Relaxed structures from a DFT study of the fcc Cu(001) / 7 Cl atoms per nm² / fcc Cu(001) junction

They can include metastable forms and reference structures, such as a clean host or a free molecule. Learned potentials proposed many of the starting structures, and made any amorphous part.

One of the parted halves (Cl2Cu63), relaxed in r2SCAN with the first 27 atoms held:
65
Lattice="7.5851 0 0 0 7.5851 0 0 0 39" pbc="T T F"
Cu 2.525 0.002 28.575
Cu 5.054 0.002 28.575
Cu 7.582 0.002 28.575
Cu 2.525 2.53 28.575
Cu 5.054 2.53 28.575
Cu 7.582 2.53 28.575
Cu 2.525 5.059 28.575
Cu 5.054 5.059 28.575
Cu 7.582 5.059 28.575
Cu 1.261 1.266 30.362
Cu 3.789 1.266 30.362
Cu 6.318 1.266 30.362
Cu 1.261 3.795 30.362
Cu 3.789 3.795 30.362
Cu 6.318 3.795 30.362
Cu 1.261 6.323 30.362
Cu 3.789 6.323 30.362
Cu 6.318 6.323 30.362
Cu 2.525 0.002 32.15
Cu 5.054 0.002 32.15
Cu 7.582 0.002 32.15
Cu 2.525 2.53 32.15
Cu 5.054 2.53 32.15
Cu 7.582 2.53 32.15
Cu 2.525 5.059 32.15
Cu 5.054 5.059 32.15
Cu 7.582 5.059 32.15
Cl 1.176 1.346 19.757
Cl 3.872 6.238 19.757
Cu 2.527 0.002 21.4
Cu 5.068 0.021 21.423
Cu 2.544 2.544 21.425
Cu 7.531 2.582 21.408
Cu 2.507 5.045 21.423
Cu 5.105 5.007 21.409
Cu 7.57 7.568 21.421
Cu 5.033 2.51 21.497
Cu 0.018 5.079 21.497
Cu 3.773 1.249 23.199
Cu 1.264 1.263 23.222
Cu 6.319 1.251 23.181
Cu 1.276 3.794 23.182
Cu 3.775 3.796 23.182
Cu 6.318 3.794 23.174
Cu 1.278 6.34 23.199
Cu 3.787 6.326 23.222
Cu 6.318 6.338 23.181
Cu 2.526 0.002 25.004
Cu 5.059 0.006 24.999
Cu 2.529 2.535 24.999
Cu 5.051 2.527 24.99
Cu 7.576 2.536 24.968
Cu 2.521 5.055 24.999
Cu 5.06 5.053 24.968
Cu 7.584 5.062 24.99
Cu 7.578 7.583 24.999
Cu 1.257 1.271 26.779
Cu 3.789 1.265 26.783
Cu 6.321 1.271 26.782
Cu 1.257 3.791 26.781
Cu 3.794 3.798 26.781
Cu 6.318 3.795 26.779
Cu 1.261 6.324 26.783
Cu 3.794 6.318 26.779
Cu 6.314 6.318 26.782

One of the parted halves (Cl3Cu63), relaxed in r2SCAN with the first 27 atoms held:
66
Lattice="7.5851 0 0 0 7.5851 0 0 0 39" pbc="T T F"
Cu 1.264 1.264 6.5
Cu 3.793 1.264 6.5
Cu 6.321 1.264 6.5
Cu 1.264 3.793 6.5
Cu 3.793 3.793 6.5
Cu 6.321 3.793 6.5
Cu 1.264 6.321 6.5
Cu 3.793 6.321 6.5
Cu 6.321 6.321 6.5
Cu 0 0 8.288
Cu 2.528 0 8.288
Cu 5.057 0 8.288
Cu 0 2.528 8.288
Cu 2.528 2.528 8.288
Cu 5.057 2.528 8.288
Cu 0 5.057 8.288
Cu 2.528 5.057 8.288
Cu 5.057 5.057 8.288
Cu 1.264 1.264 10.076
Cu 3.793 1.264 10.076
Cu 6.321 1.264 10.076
Cu 1.264 3.793 10.076
Cu 3.793 3.793 10.076
Cu 6.321 3.793 10.076
Cu 1.264 6.321 10.076
Cu 3.793 6.321 10.076
Cu 6.321 6.321 10.076
Cu 2.528 0 11.872
Cu 5.052 0.005 11.868
Cu 2.533 2.524 11.868
Cu 5.057 2.529 11.872
Cu 7.581 2.533 11.868
Cu 0 5.057 11.872
Cu 2.524 5.062 11.868
Cu 5.061 5.052 11.868
Cu 0.004 7.58 11.868
Cu 1.259 1.27 13.65
Cu 3.793 1.265 13.676
Cu 6.326 1.259 13.65
Cu 1.269 3.788 13.65
Cu 3.787 3.798 13.65
Cu 6.321 3.793 13.676
Cu 1.264 6.321 13.676
Cu 3.797 6.316 13.65
Cu 6.315 6.326 13.65
Cu 2.528 0.001 15.432
Cu 5.057 2.529 15.432
Cu 0 5.057 15.432
Cu 7.582 0.003 15.466
Cu 0.004 2.526 15.466
Cu 2.526 2.533 15.467
Cu 2.532 5.054 15.468
Cu 5.052 5.06 15.468
Cu 5.06 7.581 15.467
Cu 6.341 1.246 17.215
Cu 1.245 1.284 17.217
Cu 3.793 1.264 17.24
Cu 1.283 3.774 17.218
Cu 3.773 3.812 17.221
Cu 6.322 3.791 17.24
Cu 1.263 6.322 17.241
Cu 3.811 6.303 17.22
Cu 6.301 6.341 17.219
Cl 2.528 0 18.89
Cl 5.05 2.534 18.89
Cl 7.581 5.06 18.89

One of the parted halves (ClCu63), relaxed in r2SCAN with the first 27 atoms held:
64
Lattice="7.5851 0 0 0 7.5851 0 0 0 39" pbc="T T F"
Cu 2.525 0.002 28.575
Cu 5.054 0.002 28.575
Cu 7.582 0.002 28.575
Cu 2.525 2.53 28.575
Cu 5.054 2.53 28.575
Cu 7.582 2.53 28.575
Cu 2.525 5.059 28.575
Cu 5.054 5.059 28.575
Cu 7.582 5.059 28.575
Cu 1.261 1.266 30.362
Cu 3.789 1.266 30.362
Cu 6.318 1.266 30.362
Cu 1.261 3.795 30.362
Cu 3.789 3.795 30.362
Cu 6.318 3.795 30.362
Cu 1.261 6.323 30.362
Cu 3.789 6.323 30.362
Cu 6.318 6.323 30.362
Cu 2.525 0.002 32.15
Cu 5.054 0.002 32.15
Cu 7.582 0.002 32.15
Cu 2.525 2.53 32.15
Cu 5.054 2.53 32.15
Cu 7.582 2.53 32.15
Cu 2.525 5.059 32.15
Cu 5.054 5.059 32.15
Cu 7.582 5.059 32.15
Cl 1.259 1.265 19.766
Cu 2.553 2.56 21.412
Cu 7.552 2.558 21.413
Cu 2.554 7.558 21.413
Cu 7.555 7.558 21.415
Cu 5.054 0.008 21.477
Cu 5.052 2.525 21.477
Cu 0.004 5.058 21.48
Cu 2.519 5.059 21.478
Cu 5.054 5.059 21.465
Cu 1.261 1.266 23.228
Cu 3.774 1.265 23.193
Cu 6.332 1.267 23.194
Cu 1.262 3.779 23.195
Cu 3.778 3.782 23.184
Cu 6.33 3.782 23.183
Cu 1.261 6.339 23.196
Cu 3.778 6.334 23.184
Cu 6.33 6.336 23.184
Cu 5.053 0.004 24.991
Cu 2.53 2.534 24.997
Cu 5.053 2.528 24.991
Cu 7.578 2.534 24.997
Cu 2.524 5.058 24.991
Cu 5.054 5.059 24.959
Cu 7.583 5.059 24.99
Cu 2.53 7.584 24.997
Cu 7.578 7.584 24.997
Cu 1.261 1.266 26.78
Cu 3.789 1.265 26.783
Cu 6.318 1.266 26.783
Cu 1.261 3.795 26.782
Cu 3.794 3.799 26.781
Cu 6.314 3.799 26.78
Cu 1.261 6.324 26.782
Cu 3.794 6.318 26.78
Cu 6.314 6.318 26.78

One of the parted halves (ClCu63), relaxed in r2SCAN with the first 27 atoms held:
64
Lattice="7.5851 0 0 0 7.5851 0 0 0 39" pbc="T T F"
Cu 1.264 1.264 6.5
Cu 3.793 1.264 6.5
Cu 6.321 1.264 6.5
Cu 1.264 3.793 6.5
Cu 3.793 3.793 6.5
Cu 6.321 3.793 6.5
Cu 1.264 6.321 6.5
Cu 3.793 6.321 6.5
Cu 6.321 6.321 6.5
Cu 0 0 8.288
Cu 2.528 0 8.288
Cu 5.057 0 8.288
Cu 0 2.528 8.288
Cu 2.528 2.528 8.288
Cu 5.057 2.528 8.288
Cu 0 5.057 8.288
Cu 2.528 5.057 8.288
Cu 5.057 5.057 8.288
Cu 1.264 1.264 10.076
Cu 3.793 1.264 10.076
Cu 6.321 1.264 10.076
Cu 1.264 3.793 10.076
Cu 3.793 3.793 10.076
Cu 6.321 3.793 10.076
Cu 1.264 6.321 10.076
Cu 3.793 6.321 10.076
Cu 6.321 6.321 10.076
Cu 0 0 11.87
Cu 2.529 0 11.867
Cu 5.057 0 11.867
Cu 0 2.528 11.868
Cu 2.533 2.533 11.87
Cu 5.052 2.533 11.87
Cu 0 5.057 11.869
Cu 2.532 5.052 11.87
Cu 5.052 5.053 11.87
Cu 1.269 1.267 13.653
Cu 3.793 1.262 13.66
Cu 6.317 1.267 13.653
Cu 1.263 3.792 13.661
Cu 3.794 3.792 13.691
Cu 6.322 3.793 13.661
Cu 1.269 6.318 13.653
Cu 3.793 6.323 13.661
Cu 6.317 6.318 13.653
Cu 0.001 0 15.423
Cu 2.514 0 15.458
Cu 5.074 0 15.459
Cu 0 2.512 15.455
Cu 2.518 2.516 15.466
Cu 5.07 2.515 15.468
Cu 0.001 5.073 15.455
Cu 2.517 5.068 15.466
Cu 5.07 5.07 15.468
Cu 1.292 1.29 17.237
Cu 3.792 1.259 17.174
Cu 6.296 1.292 17.244
Cu 1.26 3.792 17.171
Cu 3.794 3.792 17.184
Cu 6.327 3.792 17.171
Cu 1.292 6.293 17.239
Cu 3.792 6.325 17.173
Cu 6.295 6.292 17.243
Cl 7.571 0.001 18.888

One of the parted halves (Cl2Cu63), relaxed in r2SCAN with the first 27 atoms held:
65
Lattice="7.5851 0 0 0 7.5851 0 0 0 39" pbc="T T F"
Cu 1.264 1.264 6.5
Cu 3.793 1.264 6.5
Cu 6.321 1.264 6.5
Cu 1.264 3.793 6.5
Cu 3.793 3.793 6.5
Cu 6.321 3.793 6.5
Cu 1.264 6.321 6.5
Cu 3.793 6.321 6.5
Cu 6.321 6.321 6.5
Cu 0 0 8.288
Cu 2.528 0 8.288
Cu 5.057 0 8.288
Cu 0 2.528 8.288
Cu 2.528 2.528 8.288
Cu 5.057 2.528 8.288
Cu 0 5.057 8.288
Cu 2.528 5.057 8.288
Cu 5.057 5.057 8.288
Cu 1.264 1.264 10.076
Cu 3.793 1.264 10.076
Cu 6.321 1.264 10.076
Cu 1.264 3.793 10.076
Cu 3.793 3.793 10.076
Cu 6.321 3.793 10.076
Cu 1.264 6.321 10.076
Cu 3.793 6.321 10.076
Cu 6.321 6.321 10.076
Cu 0 0.001 11.867
Cu 0.004 2.533 11.871
Cu 2.525 2.533 11.869
Cu 5.057 2.528 11.867
Cu 0.005 5.053 11.869
Cu 2.528 5.057 11.871
Cu 5.052 5.061 11.869
Cu 2.532 7.58 11.869
Cu 5.053 7.581 11.872
Cu 6.321 1.264 13.647
Cu 1.269 1.26 13.652
Cu 3.788 1.268 13.652
Cu 1.27 3.798 13.683
Cu 3.795 3.79 13.661
Cu 6.317 3.797 13.652
Cu 1.262 6.324 13.661
Cu 3.787 6.316 13.683
Cu 6.325 6.317 13.652
Cu 5.06 0.003 15.43
Cu 7.582 2.525 15.43
Cu 2.529 0.015 15.471
Cu 7.568 0.018 15.453
Cu 2.528 2.513 15.471
Cu 5.073 2.511 15.453
Cu 2.528 5.057 15.476
Cu 5.071 5.057 15.469
Cu 7.57 5.056 15.469
Cu 1.277 1.245 17.229
Cu 3.779 1.283 17.23
Cu 1.315 3.844 17.242
Cu 3.813 3.773 17.154
Cu 6.303 3.807 17.228
Cu 1.243 6.341 17.154
Cu 3.742 6.269 17.243
Cu 6.339 6.308 17.226
Cu 6.321 1.264 17.252
Cl 0.084 2.611 18.894
Cl 4.969 7.504 18.894

One of the parted halves (Cl2Cu63), relaxed in r2SCAN with the first 27 atoms held:
65
Lattice="7.5851 0 0 0 7.5851 0 0 0 39" pbc="T T F"
Cu 2.525 0.002 28.575
Cu 5.054 0.002 28.575
Cu 7.582 0.002 28.575
Cu 2.525 2.53 28.575
Cu 5.054 2.53 28.575
Cu 7.582 2.53 28.575
Cu 2.525 5.059 28.575
Cu 5.054 5.059 28.575
Cu 7.582 5.059 28.575
Cu 1.261 1.266 30.362
Cu 3.789 1.266 30.362
Cu 6.318 1.266 30.362
Cu 1.261 3.795 30.362
Cu 3.789 3.795 30.362
Cu 6.318 3.795 30.362
Cu 1.261 6.323 30.362
Cu 3.789 6.323 30.362
Cu 6.318 6.323 30.362
Cu 2.525 0.002 32.15
Cu 5.054 0.002 32.15
Cu 7.582 0.002 32.15
Cu 2.525 2.53 32.15
Cu 5.054 2.53 32.15
Cu 7.582 2.53 32.15
Cu 2.525 5.059 32.15
Cu 5.054 5.059 32.15
Cu 7.582 5.059 32.15
Cl 3.856 3.718 19.762
Cl 1.17 6.406 19.756
Cu 2.542 0.017 21.425
Cu 7.529 0.056 21.412
Cu 2.503 2.516 21.424
Cu 5.103 2.483 21.412
Cu 7.567 5.043 21.423
Cu 2.526 5.059 21.403
Cu 5.067 5.081 21.425
Cu 0.016 2.553 21.498
Cu 5.031 7.57 21.498
Cu 1.274 1.267 23.183
Cu 3.773 1.269 23.183
Cu 6.316 1.268 23.177
Cu 1.277 3.814 23.2
Cu 3.786 3.798 23.224
Cu 6.316 3.813 23.182
Cu 1.263 6.321 23.223
Cu 3.771 6.307 23.2
Cu 6.318 6.31 23.183
Cu 2.528 0.008 25
Cu 5.05 0 24.992
Cu 7.575 0.009 24.969
Cu 2.52 2.527 25
Cu 5.059 2.525 24.969
Cu 7.582 2.535 24.992
Cu 2.525 5.059 25.005
Cu 5.058 5.064 25.001
Cu 7.577 5.056 25.001
Cu 1.256 1.263 26.782
Cu 3.793 1.27 26.782
Cu 6.317 1.267 26.781
Cu 1.26 3.796 26.784
Cu 3.793 3.791 26.78
Cu 6.313 3.79 26.783
Cu 1.256 6.328 26.779
Cu 3.789 6.322 26.784
Cu 6.321 6.329 26.783

One of the parted halves (Cl3Cu63), relaxed in r2SCAN with the first 27 atoms held:
66
Lattice="7.5851 0 0 0 7.5851 0 0 0 39" pbc="T T F"
Cu 1.264 1.264 6.5
Cu 3.793 1.264 6.5
Cu 6.321 1.264 6.5
Cu 1.264 3.793 6.5
Cu 3.793 3.793 6.5
Cu 6.321 3.793 6.5
Cu 1.264 6.321 6.5
Cu 3.793 6.321 6.5
Cu 6.321 6.321 6.5
Cu 0 0 8.288
Cu 2.528 0 8.288
Cu 5.057 0 8.288
Cu 0 2.528 8.288
Cu 2.528 2.528 8.288
Cu 5.057 2.528 8.288
Cu 0 5.057 8.288
Cu 2.528 5.057 8.288
Cu 5.057 5.057 8.288
Cu 1.264 1.264 10.076
Cu 3.793 1.264 10.076
Cu 6.321 1.264 10.076
Cu 1.264 3.793 10.076
Cu 3.793 3.793 10.076
Cu 6.321 3.793 10.076
Cu 1.264 6.321 10.076
Cu 3.793 6.321 10.076
Cu 6.321 6.321 10.076
Cu 2.528 0 11.872
Cu 5.052 0.005 11.868
Cu 2.533 2.524 11.868
Cu 5.057 2.528 11.872
Cu 7.581 2.533 11.868
Cu 0 5.057 11.872
Cu 2.524 5.062 11.868
Cu 5.061 5.052 11.868
Cu 0.004 7.58 11.868
Cu 1.259 1.27 13.65
Cu 3.793 1.264 13.676
Cu 6.326 1.259 13.65
Cu 1.269 3.788 13.65
Cu 3.787 3.798 13.65
Cu 6.321 3.793 13.676
Cu 1.265 6.321 13.676
Cu 3.798 6.316 13.65
Cu 6.316 6.326 13.65
Cu 2.528 0.001 15.432
Cu 5.057 2.529 15.432
Cu 0 5.057 15.432
Cu 7.582 0.003 15.467
Cu 0.004 2.525 15.467
Cu 2.526 2.532 15.467
Cu 2.533 5.053 15.468
Cu 5.053 5.06 15.468
Cu 5.06 7.581 15.467
Cu 6.341 1.246 17.215
Cu 1.245 1.284 17.219
Cu 3.795 1.263 17.24
Cu 1.283 3.774 17.217
Cu 3.773 3.813 17.221
Cu 6.323 3.791 17.24
Cu 1.264 6.32 17.241
Cu 3.811 6.303 17.218
Cu 6.301 6.341 17.219
Cl 2.524 0.005 18.89
Cl 5.047 2.537 18.89
Cl 7.579 5.063 18.891

One of the parted halves (ClCu63), relaxed in r2SCAN with the first 27 atoms held:
64
Lattice="7.5851 0 0 0 7.5851 0 0 0 39" pbc="T T F"
Cu 2.525 0.002 28.575
Cu 5.054 0.002 28.575
Cu 7.582 0.002 28.575
Cu 2.525 2.53 28.575
Cu 5.054 2.53 28.575
Cu 7.582 2.53 28.575
Cu 2.525 5.059 28.575
Cu 5.054 5.059 28.575
Cu 7.582 5.059 28.575
Cu 1.261 1.266 30.362
Cu 3.789 1.266 30.362
Cu 6.318 1.266 30.362
Cu 1.261 3.795 30.362
Cu 3.789 3.795 30.362
Cu 6.318 3.795 30.362
Cu 1.261 6.323 30.362
Cu 3.789 6.323 30.362
Cu 6.318 6.323 30.362
Cu 2.525 0.002 32.15
Cu 5.054 0.002 32.15
Cu 7.582 0.002 32.15
Cu 2.525 2.53 32.15
Cu 5.054 2.53 32.15
Cu 7.582 2.53 32.15
Cu 2.525 5.059 32.15
Cu 5.054 5.059 32.15
Cu 7.582 5.059 32.15
Cl 1.251 3.796 19.768
Cu 2.553 2.501 21.413
Cu 7.552 2.5 21.413
Cu 2.552 5.086 21.415
Cu 7.553 5.087 21.414
Cu 0.004 0.001 21.481
Cu 2.518 0 21.478
Cu 5.054 0.002 21.465
Cu 5.052 2.536 21.478
Cu 5.052 5.053 21.479
Cu 1.261 1.282 23.196
Cu 3.777 1.276 23.184
Cu 6.329 1.279 23.183
Cu 1.261 3.794 23.23
Cu 3.774 3.793 23.194
Cu 6.333 3.794 23.194
Cu 1.261 6.307 23.197
Cu 3.778 6.311 23.185
Cu 6.33 6.31 23.184
Cu 2.524 0.002 24.991
Cu 5.054 0.001 24.959
Cu 7.582 0.003 24.991
Cu 2.529 2.526 24.997
Cu 5.053 2.531 24.992
Cu 7.578 2.527 24.997
Cu 2.53 5.061 24.998
Cu 5.054 5.056 24.991
Cu 7.578 5.063 24.997
Cu 1.261 1.267 26.782
Cu 3.794 1.261 26.781
Cu 6.314 1.262 26.781
Cu 1.262 3.795 26.78
Cu 3.79 3.794 26.784
Cu 6.318 3.795 26.783
Cu 1.261 6.323 26.782
Cu 3.794 6.327 26.78
Cu 6.314 6.327 26.781

One of the parted halves (ClCu63), relaxed in r2SCAN with the first 27 atoms held:
64
Lattice="7.5851 0 0 0 7.5851 0 0 0 39" pbc="T T F"
Cu 1.264 1.264 6.5
Cu 3.793 1.264 6.5
Cu 6.321 1.264 6.5
Cu 1.264 3.793 6.5
Cu 3.793 3.793 6.5
Cu 6.321 3.793 6.5
Cu 1.264 6.321 6.5
Cu 3.793 6.321 6.5
Cu 6.321 6.321 6.5
Cu 0 0 8.288
Cu 2.528 0 8.288
Cu 5.057 0 8.288
Cu 0 2.528 8.288
Cu 2.528 2.528 8.288
Cu 5.057 2.528 8.288
Cu 0 5.057 8.288
Cu 2.528 5.057 8.288
Cu 5.057 5.057 8.288
Cu 1.264 1.264 10.076
Cu 3.793 1.264 10.076
Cu 6.321 1.264 10.076
Cu 1.264 3.793 10.076
Cu 3.793 3.793 10.076
Cu 6.321 3.793 10.076
Cu 1.264 6.321 10.076
Cu 3.793 6.321 10.076
Cu 6.321 6.321 10.076
Cu 0 0 11.868
Cu 2.532 0.005 11.87
Cu 5.052 0.004 11.87
Cu 0 2.528 11.868
Cu 2.533 2.524 11.871
Cu 5.053 2.524 11.87
Cu 0 5.057 11.87
Cu 2.528 5.057 11.868
Cu 5.056 5.057 11.867
Cu 1.263 1.264 13.661
Cu 3.793 1.264 13.691
Cu 6.322 1.265 13.661
Cu 1.269 3.789 13.653
Cu 3.793 3.795 13.66
Cu 6.317 3.79 13.654
Cu 1.268 6.325 13.653
Cu 3.793 6.319 13.661
Cu 6.317 6.324 13.653
Cu 0.001 5.057 15.422
Cu 0 2.544 15.455
Cu 2.518 2.54 15.466
Cu 5.07 2.541 15.468
Cu 2.514 5.057 15.457
Cu 5.073 5.057 15.458
Cu -0.001 7.57 15.456
Cu 2.516 7.573 15.467
Cu 5.07 7.573 15.469
Cu 1.26 1.264 17.171
Cu 3.793 1.265 17.185
Cu 6.327 1.265 17.173
Cu 1.293 3.764 17.237
Cu 3.793 3.797 17.173
Cu 6.297 3.765 17.241
Cu 1.292 6.347 17.239
Cu 3.792 6.316 17.173
Cu 6.294 6.35 17.243
Cl 7.573 5.061 18.887

One of the parted halves (Cl3Cu63), relaxed in r2SCAN with the first 27 atoms held:
66
Lattice="7.5851 0 0 0 7.5851 0 0 0 39" pbc="T T F"
Cu 2.525 0.002 28.575
Cu 5.054 0.002 28.575
Cu 7.582 0.002 28.575
Cu 2.525 2.53 28.575
Cu 5.054 2.53 28.575
Cu 7.582 2.53 28.575
Cu 2.525 5.059 28.575
Cu 5.054 5.059 28.575
Cu 7.582 5.059 28.575
Cu 1.261 1.266 30.362
Cu 3.789 1.266 30.362
Cu 6.318 1.266 30.362
Cu 1.261 3.795 30.362
Cu 3.789 3.795 30.362
Cu 6.318 3.795 30.362
Cu 1.261 6.323 30.362
Cu 3.789 6.323 30.362
Cu 6.318 6.323 30.362
Cu 2.525 0.002 32.15
Cu 5.054 0.002 32.15
Cu 7.582 0.002 32.15
Cu 2.525 2.53 32.15
Cu 5.054 2.53 32.15
Cu 7.582 2.53 32.15
Cu 2.525 5.059 32.15
Cu 5.054 5.059 32.15
Cu 7.582 5.059 32.15
Cl 1.252 1.257 19.76
Cl 6.309 3.786 19.76
Cl 3.779 6.312 19.76
Cu 2.527 0.004 21.41
Cu 5.073 0.021 21.434
Cu 2.543 2.549 21.434
Cu 5.033 2.511 21.429
Cu 7.582 2.531 21.41
Cu 2.505 5.039 21.429
Cu 0.015 5.077 21.434
Cu 5.055 5.061 21.41
Cu 7.562 7.567 21.429
Cu 1.26 1.266 23.218
Cu 3.793 1.271 23.183
Cu 6.314 1.263 23.183
Cu 1.265 3.799 23.183
Cu 3.786 3.792 23.183
Cu 6.317 3.794 23.218
Cu 1.258 6.32 23.183
Cu 3.789 6.323 23.218
Cu 6.322 6.327 23.183
Cu 2.525 0.003 24.974
Cu 5.059 0.007 25
Cu 2.53 2.536 25
Cu 5.048 2.525 25
Cu 7.582 2.531 24.974
Cu 0.002 5.064 25
Cu 2.52 5.054 25
Cu 5.053 5.059 24.974
Cu 7.577 7.582 25
Cu 1.261 1.266 26.779
Cu 3.785 1.261 26.782
Cu 6.322 1.271 26.782
Cu 1.257 3.79 26.782
Cu 3.794 3.8 26.782
Cu 6.317 3.795 26.779
Cu 1.265 6.328 26.782
Cu 3.789 6.323 26.779
Cu 6.313 6.318 26.782
